Relaxed surfaces of AsAlGeO6 (P42nm)

Miller indices refer to the conventional cell with roughly a = 4.4 Å, c = 8.5 Å. A slab's termination, or an adsorbate's site, needn't be the most stable one. Unless it was free, the lattice is the bulk crystal's, which may come from another functional.

A (100) slab (6 Al, 6 As, 6 Ge and 36 O atoms), relaxed in r2SCAN+rVV10:
54
Lattice="4.3615 0 0 0 8.5019 0 0 0 26.5664" pbc="T T F"
O 0.545 4.244 6.833
O 0.647 1.301 6.882
O 0.758 7.122 6.889
Al 0.075 2.81 7.818
Ge 0.135 5.635 7.802
As 0.161 8.475 7.849
O 3.443 7.088 8.539
O 3.426 1.35 8.592
O 3.376 4.219 8.64
O 1.308 2.823 9.194
O 1.315 5.626 9.207
O 1.297 8.459 9.195
Ge 2.228 1.386 10.014
As 2.205 4.22 9.996
Al 2.232 7.052 10.01
O 3.052 2.835 10.844
O 3.063 5.609 10.829
O 3.109 8.464 10.857
O 0.914 4.22 11.326
O 0.887 1.351 11.364
O 0.89 7.085 11.37
Al 0.036 2.806 12.189
Ge 0.034 5.628 12.188
As 0.04 8.472 12.195
O 3.551 1.351 13.02
O 3.551 7.085 13.024
O 3.519 4.219 13.051
O 1.371 2.834 13.542
O 1.37 5.602 13.546
O 1.338 8.47 13.516
Ge 2.215 1.377 14.378
As 2.221 4.221 14.371
Al 2.216 7.057 14.377
O 3.071 2.834 15.197
O 3.067 5.602 15.203
O 3.095 8.471 15.24
O 0.883 1.358 15.737
O 0.929 4.213 15.709
O 0.872 7.086 15.723
Al 0.051 2.801 16.557
Ge 0.047 5.637 16.553
As 0.024 8.471 16.57
O 3.496 1.376 17.359
O 3.478 4.208 17.371
O 3.489 7.074 17.373
O 1.195 8.47 17.926
O 1.262 2.837 18.028
O 1.245 5.601 17.975
As 2.341 4.224 18.718
Al 2.256 7.061 18.749
Ge 2.316 1.384 18.765
O 2.939 2.871 19.678
O 2.828 5.552 19.685
O 2.726 8.495 19.733

A (110) slab (8 Al, 8 As, 8 Ge and 48 O atoms), relaxed in r2SCAN+rVV10:
72
Lattice="6.1681 0 0 0 8.5019 0 0 0 25.6366" pbc="T T F"
O 0 2.86 6.862
O 0 5.586 6.915
O 0 8.484 6.909
Ge 0 1.378 7.93
As 0 4.234 7.958
O 1.924 4.224 8.037
O 4.244 4.224 8.037
Al 0 7.069 7.974
O 1.951 1.342 8.08
O 4.217 1.342 8.08
O 1.938 7.095 8.075
O 4.23 7.095 8.075
Al 3.084 2.809 8.333
Ge 3.084 5.621 8.344
As 3.084 8.479 8.376
O 0 2.832 9.258
O 0 5.612 9.313
O 0 8.464 9.399
O 3.084 2.828 10.141
O 3.084 5.621 10.141
O 3.084 8.458 10.106
Al 0 2.804 11.134
O 1.243 4.212 11.243
O 4.926 4.212 11.243
Ge 0 5.628 11.156
As 0 8.469 11.174
O 1.197 1.363 11.254
O 4.971 1.363 11.254
O 1.196 7.077 11.277
O 4.972 7.077 11.277
Ge 3.084 1.39 11.388
As 3.084 4.218 11.356
Al 3.084 7.048 11.386
O 3.084 2.845 12.528
O 3.084 5.584 12.516
O 3.084 8.477 12.558
O 0 2.845 13.109
O 0 5.584 13.12
O 0 8.477 13.078
Ge 0 1.39 14.249
As 0 4.218 14.281
Al 0 7.048 14.25
O 1.887 1.363 14.382
O 4.281 1.363 14.382
O 1.842 4.212 14.394
O 4.327 4.212 14.394
O 1.888 7.077 14.359
O 4.28 7.077 14.359
Al 3.084 2.804 14.502
Ge 3.084 5.628 14.481
As 3.084 8.469 14.462
O 0 2.828 15.496
O 0 5.621 15.495
O 0 8.458 15.53
O 3.084 8.464 16.238
O 3.084 5.612 16.323
O 3.084 2.832 16.379
Al 0 2.809 17.304
Ge 0 5.621 17.293
As 0 8.479 17.261
O 1.133 1.342 17.557
O 5.035 1.342 17.557
O 1.16 4.224 17.599
O 5.008 4.224 17.599
O 1.146 7.095 17.561
O 5.022 7.095 17.561
Ge 3.084 1.378 17.706
As 3.084 4.234 17.679
Al 3.084 7.069 17.663
O 3.084 5.586 18.721
O 3.084 8.484 18.727
O 3.084 2.86 18.774

A (100) slab (10 Al, 10 As, 10 Ge and 60 O atoms), relaxed in r2SCAN+rVV10 with the first 36 atoms held:
90
Lattice="4.3615 0 0 0 8.5019 0 0 0 35.2895" pbc="T T F"
O 1.342 2.835 13.535
O 1.342 5.606 13.535
O 1.309 8.47 13.502
Ge 2.181 1.377 14.374
As 2.181 4.223 14.374
Al 2.181 7.059 14.374
O 3.019 2.835 15.212
O 3.019 5.606 15.212
O 3.052 8.47 15.245
O 0.838 1.355 15.716
O 0.871 4.219 15.683
O 0.839 7.086 15.716
Al 0 2.808 16.554
Ge 0 5.628 16.554
As 0 8.474 16.554
O 3.523 1.355 17.393
O 3.49 4.219 17.426
O 3.523 7.086 17.393
O 1.342 2.835 17.897
O 1.342 5.606 17.897
O 1.309 8.47 17.864
Ge 2.181 1.377 18.735
As 2.181 4.223 18.735
Al 2.181 7.059 18.735
O 3.019 2.835 19.574
O 3.019 5.606 19.573
O 3.052 8.47 19.606
O 0.871 4.219 20.045
O 0.838 1.355 20.078
O 0.839 7.086 20.077
Al 0 2.808 20.916
Ge 0 5.628 20.916
As 0 8.474 20.916
O 3.523 1.355 21.754
O 3.49 4.219 21.787
O 3.523 7.086 21.754
O 0.511 4.245 6.835
O 0.613 1.302 6.883
O 0.723 7.123 6.889
Al 0.041 2.81 7.817
Ge 0.1 5.636 7.802
As 0.126 8.476 7.849
O 3.408 7.09 8.539
O 3.392 1.35 8.592
O 3.342 4.22 8.642
O 1.274 2.824 9.193
O 1.282 5.627 9.206
O 1.264 8.46 9.195
Ge 2.193 1.388 10.013
As 2.17 4.221 9.996
Al 2.197 7.053 10.009
O 3.017 2.836 10.845
O 3.027 5.609 10.832
O 3.073 8.465 10.859
O 0.877 4.22 11.325
O 0.849 1.353 11.361
O 0.852 7.086 11.365
Al 0.001 2.808 12.19
Ge 0 5.629 12.188
As 0.007 8.473 12.192
O 3.52 1.352 13.024
O 3.521 7.087 13.027
O 3.489 4.22 13.059
O 1.308 8.471 22.23
O 1.34 2.836 22.263
O 1.34 5.603 22.265
Ge 2.18 1.378 23.101
As 2.187 4.222 23.098
Al 2.181 7.058 23.1
O 3.033 2.835 23.925
O 3.03 5.604 23.929
O 3.058 8.471 23.964
O 0.893 4.214 24.431
O 0.836 7.087 24.445
O 0.847 1.358 24.458
Al 0.016 2.802 25.28
Ge 0.012 5.639 25.277
As 4.35 8.472 25.293
O 3.463 1.376 26.083
O 3.444 4.209 26.095
O 3.455 7.075 26.097
O 1.161 8.471 26.648
O 1.211 5.601 26.697
O 1.227 2.839 26.75
As 2.307 4.225 27.441
Ge 2.281 1.385 27.487
Al 2.222 7.061 27.472
O 2.904 2.872 28.4
O 2.794 5.553 28.407
O 2.692 8.496 28.455

A (110) slab (12 Al, 12 As, 12 Ge and 72 O atoms), relaxed in r2SCAN+rVV10 with the first 36 atoms held:
108
Lattice="6.1681 0 0 0 8.5019 0 0 0 31.8047" pbc="T T F"
O 0 8.47 13.128
O 0 2.835 13.175
O 0 5.606 13.175
Ge 0 1.377 14.36
O 1.899 1.355 14.36
O 4.27 1.355 14.36
Al 3.084 2.808 14.36
As 0 4.223 14.36
O 1.852 4.219 14.36
O 4.316 4.219 14.36
Ge 3.084 5.628 14.36
Al 0 7.059 14.36
O 1.898 7.086 14.36
O 4.27 7.086 14.36
As 3.084 8.474 14.36
O 0 2.835 15.546
O 0 5.606 15.546
O 0 8.47 15.593
O 3.084 8.47 16.212
O 3.084 2.835 16.259
O 3.084 5.606 16.259
O 1.186 1.355 17.444
Ge 3.084 1.377 17.444
O 4.983 1.355 17.444
Al 0 2.808 17.444
O 1.232 4.219 17.444
As 3.084 4.223 17.444
O 4.936 4.219 17.444
Ge 0 5.628 17.444
O 1.186 7.086 17.444
Al 3.084 7.059 17.444
O 4.982 7.086 17.444
As 0 8.474 17.444
O 3.084 2.835 18.63
O 3.084 5.606 18.63
O 3.084 8.47 18.677
O 0 2.86 6.898
O 0 5.589 6.95
O 0 8.485 6.943
Ge 0 1.378 7.969
As 0 4.236 7.994
O 1.925 4.225 8.034
O 4.243 4.225 8.034
Al 0 7.07 8.009
O 1.952 1.344 8.075
O 4.216 1.344 8.075
O 1.938 7.096 8.071
O 4.23 7.096 8.071
Al 3.084 2.811 8.308
Ge 3.084 5.622 8.321
As 3.084 8.481 8.357
O 0 2.834 9.295
O 0 5.611 9.352
O 0 8.468 9.434
O 3.084 2.831 10.115
O 3.084 5.619 10.12
O 3.084 8.46 10.089
Al 0 2.804 11.2
Ge 0 5.633 11.217
As 0 8.469 11.228
O 1.202 1.365 11.276
Ge 3.084 1.391 11.346
O 4.966 1.365 11.276
O 1.247 4.213 11.266
As 3.084 4.219 11.319
O 4.921 4.213 11.266
O 1.2 7.079 11.293
Al 3.084 7.05 11.345
O 4.968 7.079 11.293
O 3.084 2.842 12.485
O 3.084 5.596 12.475
O 3.084 8.472 12.521
O 0 2.842 19.319
O 0 5.596 19.33
O 0 8.472 19.284
Ge 0 1.391 20.459
O 1.882 1.365 20.529
O 4.286 1.365 20.529
As 0 4.219 20.486
O 1.837 4.213 20.539
O 4.331 4.213 20.539
Al 0 7.05 20.46
O 1.884 7.079 20.512
O 4.284 7.079 20.512
Al 3.084 2.804 20.605
Ge 3.084 5.633 20.588
As 3.084 8.469 20.576
O 0 2.831 21.69
O 0 5.619 21.685
O 0 8.46 21.716
O 3.084 8.468 22.37
O 3.084 2.834 22.509
O 3.084 5.611 22.453
As 0 8.481 23.448
Al 0 2.811 23.497
Ge 0 5.622 23.483
O 1.132 1.344 23.73
O 5.036 1.344 23.73
O 1.146 7.096 23.734
O 5.022 7.096 23.734
Ge 3.084 1.378 23.836
O 1.159 4.225 23.77
As 3.084 4.236 23.811
O 5.009 4.225 23.77
Al 3.084 7.07 23.796
O 3.084 2.86 24.907
O 3.084 5.589 24.855
O 3.084 8.485 24.862
